Relaxed structures from a DFT study of these cases:
- MoO2Cl2 adsorbed on a full inhibitor layer of CF3COOH (bound by CF3COOH → C2OF3* + O* + ½ H2; 3.9 per nm²) on bare Mo(110)
- the reaction MoO2Cl2 → MoOCl2* + O* at a full inhibitor layer of CF3COOH (bound by CF3COOH → C2OF3* + O* + ½ H2; 3.9 per nm²) on bare Mo(110)
- the reaction MoO2Cl2 → MoO2Cl* + Cl* at a full inhibitor layer of CF3COOH (bound by CF3COOH → C2OF3* + O* + ½ H2; 3.9 per nm²) on bare Mo(110)
- the reaction [O]* + MoO2Cl2 → Cl* + [O]MoO2Cl* at a full inhibitor layer of CF3COOH (bound by CF3COOH → C2OF3* + O* + ½ H2; 3.9 per nm²) on bare Mo(110)
- MoO2Cl2 adsorbed on a full inhibitor layer of CF3COOH (bound by CF3COOH → C2OF3* + O* + ½ H2; 3.9 per nm²), less one molecule per cell, on bare Mo(110)
- the reaction MoO2Cl2 → MoO2Cl* + Cl* at a full inhibitor layer of CF3COOH (bound by CF3COOH → C2OF3* + O* + ½ H2; 3.9 per nm²), less one molecule per cell, on bare Mo(110)

They can include metastable forms and reference structures, such as a clean host or a free molecule. Learned potentials proposed many of the starting structures, and made any amorphous part.

A slab (C10F15Mo88O10), relaxed in r2SCAN+rVV10 with the first 44 atoms held:
123
Lattice="12.9631 0 0 -6.1003 11.8623 0 0 0 25" pbc="T T F"
Mo 6.482 0 6
Mo 9.15 0.539 6
Mo 11.819 1.078 6
Mo 1.525 1.618 6
Mo 4.194 2.157 6
Mo 6.863 2.696 6
Mo 9.532 3.235 6
Mo -0.762 3.774 6
Mo 1.906 4.314 6
Mo 4.575 4.853 6
Mo 7.244 5.392 6
Mo -3.05 5.931 6
Mo -0.381 6.47 6
Mo 2.288 7.01 6
Mo 4.957 7.549 6
Mo 7.625 8.088 6
Mo -2.669 8.627 6
Mo 0 9.166 6
Mo 2.669 9.706 6
Mo 5.338 10.245 6
Mo -4.957 10.784 6
Mo -2.288 11.323 6
Mo 0 0 8.223
Mo 2.669 0.539 8.223
Mo 5.338 1.078 8.223
Mo 8.007 1.618 8.223
Mo 10.676 2.157 8.223
Mo 0.381 2.696 8.223
Mo 3.05 3.235 8.223
Mo 5.719 3.774 8.223
Mo 8.388 4.314 8.223
Mo -1.906 4.853 8.223
Mo 0.763 5.392 8.223
Mo 3.431 5.931 8.223
Mo 6.1 6.47 8.223
Mo 8.769 7.01 8.223
Mo -1.525 7.549 8.223
Mo 1.144 8.088 8.223
Mo 3.813 8.627 8.223
Mo 6.482 9.166 8.223
Mo -3.813 9.706 8.223
Mo -1.144 10.245 8.223
Mo 1.525 10.784 8.223
Mo 4.194 11.323 8.223
Mo 6.484 0.023 10.441
Mo 4.163 2.159 10.444
Mo 9.536 3.266 10.435
Mo -0.724 3.748 10.444
Mo 1.897 4.299 10.419
Mo 4.979 7.562 10.439
Mo -2.663 8.588 10.407
Mo 2.674 9.711 10.402
Mo -4.929 10.756 10.421
Mo 9.16 0.565 10.49
Mo 11.824 1.084 10.493
Mo 1.534 1.599 10.465
Mo 6.863 2.71 10.475
Mo 4.568 4.881 10.482
Mo 7.25 5.384 10.476
Mo -3.053 5.934 10.494
Mo -0.388 6.438 10.497
Mo 2.306 7.033 10.482
Mo 7.611 8.102 10.455
Mo 0.015 9.166 10.481
Mo 5.355 10.276 10.502
Mo -2.26 11.311 10.476
Mo 7.913 1.666 12.624
Mo 3.049 3.261 12.624
Mo 5.735 3.795 12.572
Mo 3.414 5.869 12.575
Mo 8.845 7.033 12.616
Mo 1.165 8.092 12.615
Mo -3.785 9.734 12.581
Mo -1.174 10.183 12.565
Mo 1.623 10.805 12.649
Mo 4.185 11.372 12.627
Mo 0.099 0.024 12.736
Mo 2.569 0.587 12.663
Mo 5.303 1.153 12.691
Mo 10.551 2.246 12.681
Mo 0.31 2.727 12.681
Mo 8.368 4.384 12.75
Mo -1.964 4.708 12.739
Mo 0.824 5.441 12.691
Mo 6.151 6.556 12.694
Mo -1.495 7.652 12.726
Mo 3.842 8.738 12.652
Mo 6.495 9.14 12.672
O 3.748 1.797 13.832
O -0.31 4.267 13.85
O 6.721 4.953 13.835
O 0.057 6.957 13.836
O 2.245 9.253 13.846
O 4.475 7.074 14.04
O -0.104 11.331 14.014
O 7.63 10.29 14.129
C 6.986 0.457 14.157
O 10.738 0.835 14.179
C 12.086 1.27 14.172
C 9.802 5.654 14.22
O -2.821 7.016 14.239
C 5.339 8.165 14.219
C -4.201 11.125 14.22
C 7.293 0.627 15.629
C -0.56 1.741 15.573
F 0.71 2.197 15.64
F 8.833 4.009 15.581
C 9.348 5.262 15.604
C -3.627 10.976 15.62
C 5.435 8.559 15.692
F -2.477 11.646 15.744
F 8.307 1.493 15.776
F 5.347 9.898 15.809
F -3.365 9.669 15.858
F -1.378 2.733 15.964
F 8.4 6.082 16.079
F 6.609 8.186 16.219
F 1.553 11.328 16.194
F 6.235 1.1 16.302
F 4.458 8.019 16.423
F 12.265 0.754 16.464
F -2.603 5.27 16.476
F -4.462 11.391 16.571

A slab (C10Cl2F15Mo89O12), relaxed in r2SCAN+rVV10 with the first 44 atoms held:
128
Lattice="12.9631 0 0 -6.1003 11.8623 0 0 0 25" pbc="T T F"
Mo 6.482 0 6
Mo 9.15 0.539 6
Mo 11.819 1.078 6
Mo 1.525 1.618 6
Mo 4.194 2.157 6
Mo 6.863 2.696 6
Mo 9.532 3.235 6
Mo -0.762 3.774 6
Mo 1.906 4.314 6
Mo 4.575 4.853 6
Mo 7.244 5.392 6
Mo -3.05 5.931 6
Mo -0.381 6.47 6
Mo 2.288 7.01 6
Mo 4.957 7.549 6
Mo 7.625 8.088 6
Mo -2.669 8.627 6
Mo 0 9.166 6
Mo 2.669 9.706 6
Mo 5.338 10.245 6
Mo -4.957 10.784 6
Mo -2.288 11.323 6
Mo 0 0 8.223
Mo 2.669 0.539 8.223
Mo 5.338 1.078 8.223
Mo 8.007 1.618 8.223
Mo 10.676 2.157 8.223
Mo 0.381 2.696 8.223
Mo 3.05 3.235 8.223
Mo 5.719 3.774 8.223
Mo 8.388 4.314 8.223
Mo -1.906 4.853 8.223
Mo 0.763 5.392 8.223
Mo 3.431 5.931 8.223
Mo 6.1 6.47 8.223
Mo 8.769 7.01 8.223
Mo -1.525 7.549 8.223
Mo 1.144 8.088 8.223
Mo 3.813 8.627 8.223
Mo 6.482 9.166 8.223
Mo -3.813 9.706 8.223
Mo -1.144 10.245 8.223
Mo 1.525 10.784 8.223
Mo 4.194 11.323 8.223
Mo 6.492 0.018 10.439
Mo 11.799 1.099 10.445
Mo 4.18 2.148 10.44
Mo 6.887 2.693 10.44
Mo 9.531 3.264 10.426
Mo 7.631 8.125 10.441
Mo -2.672 8.619 10.401
Mo 2.669 9.693 10.389
Mo 9.154 0.547 10.478
Mo 1.512 1.589 10.473
Mo -0.725 3.764 10.452
Mo 1.894 4.314 10.454
Mo 4.579 4.856 10.489
Mo 7.257 5.393 10.467
Mo -3.044 5.942 10.491
Mo -0.397 6.452 10.479
Mo 2.303 7.016 10.486
Mo 4.963 7.547 10.458
Mo 0.025 9.168 10.47
Mo 5.349 10.272 10.494
Mo -4.948 10.78 10.462
Mo -2.26 11.343 10.476
Mo 7.921 1.678 12.618
Mo 10.559 2.198 12.634
Mo 3.015 3.155 12.631
Mo 5.797 3.785 12.578
Mo 8.847 7.046 12.597
Mo 1.182 8.088 12.608
Mo -3.744 9.783 12.62
Mo -1.191 10.193 12.563
Mo 1.624 10.789 12.642
Mo 4.209 11.312 12.559
Mo 2.624 0.515 12.664
Mo 5.326 1.147 12.715
Mo 0.32 2.714 12.73
Mo 8.394 4.378 12.722
Mo -1.932 4.686 12.735
Mo 0.855 5.405 12.743
Mo 6.21 6.606 12.66
Mo -1.496 7.667 12.686
Mo 3.882 8.67 12.674
Mo 6.571 9.104 12.731
Mo 0.055 0.084 12.795
Mo 3.382 5.931 12.758
O 4.25 4.308 13.757
O 6.803 5.013 13.79
O 0.011 7.008 13.8
O 2.257 9.249 13.83
O -0.343 4.269 13.876
O 11.123 0.586 14.049
O -0.072 11.289 14.006
O 3.719 1.719 14.094
O 4.648 7.1 14.088
C 6.996 0.441 14.156
C 12.107 1.576 14.229
C 9.77 5.642 14.189
O -2.805 6.992 14.194
O 7.979 9.617 14.248
C 5.356 8.297 14.265
C -4.8 11.012 14.275
Cl 2.223 5.545 15.009
Mo 3.485 3.228 15.405
C 7.324 0.552 15.628
F 8.704 4.092 15.599
C 9.287 5.309 15.582
C -0.957 1.934 15.706
C 5.33 8.698 15.728
C -4.238 11.315 15.653
F 8.151 1.584 15.834
F 5.52 10.024 15.832
F -2.946 10.91 15.768
F 1.843 0.77 15.911
F 10.784 2.462 15.941
F 8.385 6.2 16.022
F -0.051 2.816 16.093
F 1.826 11.304 16.083
F 4.152 8.406 16.295
F 6.216 0.739 16.365
Cl 5.414 3.841 16.437
F 6.288 8.081 16.43
F 12.114 0.843 16.477
F -2.666 5.292 16.459
O 2.389 3.146 16.636
F -4.917 10.702 16.619

A slab (C10Cl2F15Mo89O12, net moment 1 μB), relaxed in r2SCAN+rVV10 with the first 44 atoms held:
128
Lattice="12.9631 0 0 -6.1003 11.8623 0 0 0 25" pbc="T T F"
Mo 6.482 0 6
Mo 9.15 0.539 6
Mo 11.819 1.078 6
Mo 1.525 1.618 6
Mo 4.194 2.157 6
Mo 6.863 2.696 6
Mo 9.532 3.235 6
Mo -0.762 3.774 6
Mo 1.906 4.314 6
Mo 4.575 4.853 6
Mo 7.244 5.392 6
Mo -3.05 5.931 6
Mo -0.381 6.47 6
Mo 2.288 7.01 6
Mo 4.957 7.549 6
Mo 7.625 8.088 6
Mo -2.669 8.627 6
Mo 0 9.166 6
Mo 2.669 9.706 6
Mo 5.338 10.245 6
Mo -4.957 10.784 6
Mo -2.288 11.323 6
Mo 0 0 8.223
Mo 2.669 0.539 8.223
Mo 5.338 1.078 8.223
Mo 8.007 1.618 8.223
Mo 10.676 2.157 8.223
Mo 0.381 2.696 8.223
Mo 3.05 3.235 8.223
Mo 5.719 3.774 8.223
Mo 8.388 4.314 8.223
Mo -1.906 4.853 8.223
Mo 0.763 5.392 8.223
Mo 3.431 5.931 8.223
Mo 6.1 6.47 8.223
Mo 8.769 7.01 8.223
Mo -1.525 7.549 8.223
Mo 1.144 8.088 8.223
Mo 3.813 8.627 8.223
Mo 6.482 9.166 8.223
Mo -3.813 9.706 8.223
Mo -1.144 10.245 8.223
Mo 1.525 10.784 8.223
Mo 4.194 11.323 8.223
Mo 6.502 0.015 10.432
Mo 11.798 1.101 10.445
Mo 4.187 2.146 10.442
Mo 9.529 3.266 10.427
Mo 7.63 8.125 10.443
Mo -2.673 8.622 10.4
Mo 2.674 9.69 10.382
Mo 9.157 0.548 10.479
Mo 1.513 1.592 10.468
Mo 6.886 2.696 10.451
Mo -0.726 3.766 10.451
Mo 1.895 4.316 10.456
Mo 4.579 4.853 10.498
Mo 7.252 5.39 10.47
Mo -3.048 5.943 10.491
Mo -0.4 6.452 10.476
Mo 2.302 7.014 10.484
Mo 4.964 7.547 10.456
Mo 0.026 9.166 10.467
Mo 5.349 10.274 10.494
Mo -4.95 10.778 10.459
Mo -2.257 11.341 10.472
Mo 7.908 1.686 12.632
Mo 10.559 2.205 12.633
Mo 3.027 3.141 12.628
Mo 5.783 3.79 12.609
Mo 8.841 7.05 12.597
Mo 1.175 8.083 12.604
Mo -3.746 9.783 12.624
Mo -1.187 10.2 12.562
Mo 1.625 10.785 12.614
Mo 4.218 11.314 12.566
Mo 2.624 0.506 12.651
Mo 5.324 1.145 12.724
Mo 0.326 2.719 12.731
Mo 8.385 4.385 12.73
Mo -1.935 4.689 12.733
Mo 0.854 5.403 12.745
Mo 6.207 6.606 12.661
Mo -1.51 7.676 12.677
Mo 3.886 8.667 12.667
Mo 6.572 9.115 12.732
Mo 0.058 0.093 12.791
Mo 3.386 5.938 12.764
O 4.216 4.314 13.798
O 6.796 5.026 13.805
O -0.011 7.017 13.784
O 2.256 9.244 13.804
O -0.347 4.27 13.878
O 3.742 1.675 14.03
O -0.035 11.299 14.01
O 11.092 0.616 14.059
O 4.653 7.114 14.093
C 7.073 0.407 14.159
C 12.11 1.572 14.225
C 9.771 5.646 14.188
O -2.811 6.997 14.194
C 5.363 8.307 14.267
O 7.981 9.656 14.254
C -4.773 11.05 14.272
Cl 2.18 5.666 14.975
Mo 3.436 3.222 15.411
C 7.574 0.401 15.597
F 8.716 4.084 15.591
C 9.288 5.306 15.58
C -4.203 11.36 15.647
C -0.917 1.944 15.701
C 5.337 8.719 15.727
F 8.261 1.527 15.835
F 5.538 10.043 15.824
F -2.919 10.942 15.764
F 2.321 11.233 15.808
F 1.897 0.825 15.893
F 10.853 2.518 15.958
F 8.377 6.189 16.019
F 0.033 2.794 16.06
Cl 5.572 3.154 16.229
F 4.154 8.44 16.291
F 6.288 8.098 16.434
F 6.589 0.287 16.485
F 12.134 0.855 16.477
F -2.668 5.297 16.459
F -4.889 10.771 16.62
O 2.447 3.281 16.733
